Relaxed crystal structures

Li2FeScO4 (Imma), relaxed in r2SCAN+U:
{"group": "Imma", "cell": {"a": 5.966, "b": 6.103, "c": 8.48}, "sites": [["Li", "4a", 0, 0, 0], ["Li", "4c", 0.25, 0.25, 0.25], ["Fe", "4d", 0.25, 0.25, 0.75], ["Sc", "4b", 0, 0, 0.5], ["O", "8h", 0, 0.0182, 0.7471], ["O", "8i", 0.2397, 0.25, 0.5081]]}

Li2FeScO4 (I-4m2), relaxed in r2SCAN+U:
{"group": "I-4m2", "cell": {"a": 4.129, "c": 8.922}, "sites": [["Fe", "2a", 0, 0, 0], ["Li", "2b", 0, 0, 0.5], ["Sc", "2c", 0, 0.5, 0.25], ["Li", "2d", 0, 0.5, 0.75], ["O", "4e", 0, 0, 0.2263], ["O", "4f", 0, 0.5, 0.0127]]}

Bi2CuFeO6 (P21/c), relaxed in r2SCAN+U:
{"group": "P2_1/c", "cell": {"a": 5.398, "b": 5.617, "c": 9.416, "beta": 124.84}, "sites": [["Bi", "4e", 0.257, 0.054, 0.75], ["Fe", "2a", 0, 0, 0], ["Cu", "2d", 0.5, 0, 0.5], ["O", "4e", 0.1616, 0.0255, 0.2504], ["O", "4e", 0.239, 0.7028, 0.0422], ["O", "4e", 0.3425, 0.1995, 0.0415]]}

Bi2CuFeO6 (R3), relaxed in HSE06:
{"group": "R3", "cell": {"a": 5.519, "c": 13.739}, "sites": [["Bi", "3a", 0, 0, 0], ["Bi", "3a", 0, 0, 0.4969], ["Cu", "3a", 0, 0, 0.7141], ["Fe", "3a", 0, 0, 0.2197], ["O", "9b", 0.113, 0.351, 0.7855], ["O", "9b", 0.1175, 0.767, 0.2861]]}
